Relaxed structures: P21/c SrNb2O6(010) on Pm-3m CsPbCl3(110)

1 cell of SrNb2O6(010) on 2 of CsPbCl3(110), with [100] along [1-10]; the film is strained by +3.5% and +2.2% in the plane and −2.5% along its normal. The learned potential PET-MAD placed the film on the substrate, for up to three pairs of terminations. DFT then relaxed up to 6 Å on each side of the interface, with the rest of the substrate held and the rest of the film rigid, and the same atoms of each slab alone.

The interface (30 Cl, 10 Cs, 28 Nb, 84 O, 10 Pb and 14 Sr atoms), relaxed in r2SCAN+rVV10:
176
Lattice="0 7.9551 0 -11.2503 0 0 0 0 51.2" pbc="T T F"
Cl -8.445 6.743 6.692
Cl -2.82 6.743 6.692
Pb -8.446 4.307 7.786
Pb -2.821 4.307 7.786
Cl -5.628 4.157 8.218
Cl -0.002 4.157 8.218
Cs -5.63 0.031 8.293
Cs -0.005 0.031 8.293
Cl -8.446 1.853 9.705
Cl -2.82 1.853 9.705
Cl -8.435 5.548 10.169
Cl -2.81 5.548 10.169
Pb -8.438 0 11.847
Cl -5.625 0 11.847
Pb -2.813 0 11.847
Cl 0 0 11.847
Cs -5.625 3.978 11.847
Cs 0 3.978 11.847
Cl -8.438 1.989 13.836
Cl -2.813 1.989 13.836
Cl -8.438 5.966 13.836
Cl -2.813 5.966 13.836
Cs -5.625 0 15.825
Cs 0 0 15.825
Pb -8.438 3.978 15.825
Cl -5.625 3.978 15.825
Pb -2.813 3.978 15.825
Cl 0 3.978 15.825
Cl -8.438 1.989 17.814
Cl -2.813 1.989 17.814
Cl -8.438 5.966 17.814
Cl -2.813 5.966 17.814
Pb -8.438 0 19.802
Cl -5.625 0 19.802
Pb -2.813 0 19.802
Cl 0 0 19.802
Cs -5.625 3.978 19.802
Cs 0 3.978 19.802
Cl -8.234 5.571 21.41
Cl -2.92 5.91 21.801
Cl -8.411 1.868 21.884
Cl -3.029 2.031 22.154
Cs -5.584 7.823 23.139
Cl -0.046 4.126 23.187
Cs -0.256 0.095 23.383
Pb -8.64 4.076 23.766
Cl -5.482 4.613 24.338
Pb -2.705 3.88 24.391
Cl -8.513 6.732 24.682
Cl -7.239 1.758 25.452
O -0.088 2.006 25.873
O -0.154 6.453 25.875
O -3.074 1.954 26.039
O -9.486 4.164 26.249
O -3.15 6.623 26.189
O -1.662 4.249 26.804
Nb -9.743 6.42 26.942
Nb -9.74 2.46 26.96
Nb -1.599 2.063 27.121
Sr -6.414 4.177 27.056
Nb -1.67 6.135 27.07
Sr -4.946 0.306 27.213
O -9.61 0.294 27.267
O -1.43 0.3 27.709
O -8.01 5.94 27.779
O -8.129 2.656 28.05
O -10.936 2.606 28.344
O -10.879 5.985 28.333
O -5.348 2.463 28.504
O -5.325 6.023 28.473
O -2.445 2.611 28.917
O -6.985 0.253 29.031
O -2.407 5.908 28.966
Sr -10.842 0.289 29.614
O -3.996 0.255 29.562
Nb -7.207 1.969 29.613
Nb -7.236 6.129 29.613
Nb -4.032 2.501 29.949
O -7.184 4.303 29.927
Sr -0.554 4.288 29.948
Nb -4.027 6.378 29.877
O -4.152 4.264 30.453
O -8.841 6.623 30.499
O -8.809 1.801 30.606
O -5.844 2.063 30.999
O -5.857 6.489 30.952
O -0.277 2.047 31.262
O -0.276 6.503 31.269
O -3.203 1.876 31.71
O -9.832 4.259 31.744
O -3.224 6.608 31.759
Nb -9.671 2.513 32.283
Sr -6.12 4.265 32.318
O -1.586 4.295 32.319
Nb -9.655 6.397 32.344
Nb -1.598 6.116 32.629
O -9.666 0.264 32.654
Sr -5.131 0.301 32.653
Nb -1.58 2.044 32.69
O -1.413 0.3 33.231
O -8.025 5.911 33.212
O -8.045 2.685 33.26
O -10.973 2.515 33.708
O -10.972 6.016 33.707
O -5.348 2.517 33.986
O -5.347 6.015 33.991
O -2.424 2.683 34.433
O -7.04 0.3 34.464
O -2.4 5.908 34.483
Sr -10.755 0.297 35.041
O -4.043 0.265 35.039
Nb -7.205 2.044 35.003
Nb -7.223 6.116 35.066
Nb -4.049 2.52 35.413
O -7.211 4.298 35.379
Sr -0.495 4.26 35.376
Nb -4.027 6.403 35.351
O -8.851 6.606 35.935
O -8.828 1.879 35.983
O -4.207 4.263 35.956
O -5.901 2.05 36.431
O -5.903 6.506 36.426
O -0.277 2.047 36.707
O -0.276 6.503 36.714
O -3.203 1.876 37.156
O -9.832 4.259 37.189
O -3.224 6.608 37.205
Nb -9.671 2.513 37.729
Sr -6.12 4.265 37.763
O -1.586 4.295 37.764
Nb -9.655 6.397 37.789
O -9.666 0.264 38.099
Sr -5.131 0.301 38.098
Nb -1.58 2.044 38.135
Nb -1.598 6.116 38.075
O -1.413 0.3 38.677
O -8.045 2.685 38.705
O -8.025 5.911 38.657
O -10.973 2.515 39.154
O -10.972 6.016 39.153
O -5.353 2.482 39.454
O -5.338 6.076 39.453
O -7.083 0.296 39.941
O -2.457 2.685 39.88
O -2.425 5.91 39.919
Sr -10.629 0.277 40.494
Nb -7.213 2.073 40.453
Nb -7.232 6.153 40.503
O -4.06 0.277 40.722
Sr -0.416 4.236 40.812
O -7.192 4.305 40.766
Nb -4.015 6.347 40.846
Nb -4.049 2.56 40.896
O -4.297 4.32 41.33
O -8.822 2.009 41.417
O -8.863 6.51 41.383
O -0.493 1.938 41.93
O -5.957 2.104 41.934
O -5.978 6.504 41.935
O -0.445 6.477 41.949
O -3.365 2.153 42.746
O -9.836 4.243 42.731
O -3.369 6.448 42.754
Sr -6.492 4.297 43.137
Sr -4.895 0.329 43.241
O -9.682 0.308 43.263
Nb -9.566 2.436 43.306
O -1.645 4.284 43.295
Nb -9.571 6.384 43.321
Nb -1.468 2.038 43.435
Nb -1.461 6.155 43.402
O -1.808 0.279 43.998
O -8.033 6.019 44.134
O -8.03 2.635 44.171
O -11.148 2.413 44.478
O -11.134 6.155 44.502

The strained slab of P21/c SrNb2O6(010) alone (28 Nb, 84 O and 14 Sr atoms), relaxed in r2SCAN+rVV10:
126
Lattice="0 7.9551 0 -11.2503 0 0 0 0 32" pbc="T T F"
O -0.111 2.139 6.715
O -0.119 6.342 6.696
O -3.223 1.917 7.048
O -3.219 6.491 7.092
O -9.444 4.274 7.199
Nb -9.793 2.511 7.746
Nb -9.793 6.354 7.783
O -9.589 0.275 7.864
Nb -1.685 2.113 7.908
O -1.56 4.243 7.948
Nb -1.676 6.121 7.894
Sr -6.336 4.229 7.952
Sr -4.793 0.258 8.075
O -1.404 0.308 8.477
O -7.898 2.42 8.484
O -7.897 6.052 8.474
O -10.815 6.055 9.236
O -5.296 2.455 9.273
O -10.765 2.605 9.252
O -5.282 6.012 9.275
O -2.417 2.538 9.795
O -2.379 5.989 9.831
O -6.947 0.234 9.866
Nb -7.203 1.993 10.309
Sr -10.876 0.32 10.396
O -4.03 0.25 10.427
Nb -7.234 6.161 10.364
O -7.195 4.275 10.506
Sr -0.601 4.276 10.712
Nb -4.012 6.358 10.704
Nb -4.032 2.483 10.757
O -8.79 1.866 11.333
O -4.147 4.259 11.263
O -8.825 6.6 11.288
O -5.88 2.074 11.747
O -5.893 6.435 11.749
O -0.274 2.04 12.054
O -0.272 6.497 12.06
O -3.2 1.869 12.502
O -9.829 4.252 12.536
O -3.221 6.601 12.551
Nb -9.668 2.506 13.075
Sr -6.117 4.258 13.11
O -1.583 4.289 13.111
Nb -9.651 6.391 13.136
O -9.662 0.257 13.445
Sr -5.128 0.294 13.444
Nb -1.595 6.109 13.421
Nb -1.577 2.038 13.481
O -1.41 0.293 14.023
O -8.022 5.905 14.003
O -8.041 2.679 14.052
O -10.97 2.508 14.5
O -10.969 6.009 14.499
O -5.344 2.51 14.778
O -5.344 6.008 14.782
O -2.421 2.676 15.225
O -7.037 0.293 15.255
O -2.397 5.902 15.274
Sr -10.752 0.29 15.833
O -4.04 0.259 15.831
Nb -7.202 2.037 15.795
Nb -7.22 6.109 15.858
Nb -4.024 6.396 16.143
Nb -4.046 2.514 16.205
O -7.208 4.291 16.171
Sr -0.492 4.253 16.168
O -4.204 4.256 16.747
O -8.848 6.599 16.727
O -8.825 1.872 16.775
O -5.898 2.043 17.223
O -5.9 6.499 17.218
O -0.274 2.04 17.499
O -0.272 6.497 17.506
O -3.2 1.869 17.947
O -9.829 4.252 17.981
O -3.221 6.601 17.997
Nb -9.668 2.506 18.52
Sr -6.117 4.258 18.555
O -1.583 4.289 18.556
Nb -9.651 6.391 18.581
O -9.662 0.257 18.891
Sr -5.128 0.294 18.89
Nb -1.577 2.038 18.927
Nb -1.595 6.109 18.866
O -8.022 5.905 19.448
O -1.41 0.293 19.468
O -8.041 2.679 19.497
O -10.97 2.508 19.945
O -10.969 6.009 19.944
O -5.35 2.475 20.245
O -5.334 6.069 20.245
O -7.079 0.289 20.733
O -2.454 2.679 20.672
O -2.422 5.903 20.71
Nb -7.21 2.066 21.245
Sr -10.626 0.271 21.286
Nb -7.229 6.146 21.295
O -4.057 0.271 21.514
Sr -0.413 4.229 21.604
O -7.189 4.299 21.558
Nb -4.012 6.34 21.637
Nb -4.045 2.553 21.688
O -4.294 4.313 22.121
O -8.819 2.002 22.209
O -8.86 6.503 22.174
O -0.489 1.931 22.721
O -5.953 2.097 22.726
O -5.975 6.498 22.727
O -0.442 6.47 22.741
O -3.362 2.146 23.538
O -9.833 4.236 23.523
O -3.366 6.441 23.546
Sr -6.489 4.29 23.928
Sr -4.892 0.322 24.032
O -9.679 0.301 24.055
Nb -9.563 2.43 24.098
O -1.642 4.277 24.087
Nb -9.568 6.377 24.112
Nb -1.465 2.032 24.226
Nb -1.458 6.149 24.194
O -1.804 0.272 24.79
O -8.029 6.012 24.926
O -8.027 2.629 24.963
O -11.145 2.406 25.27
O -11.131 6.149 25.294
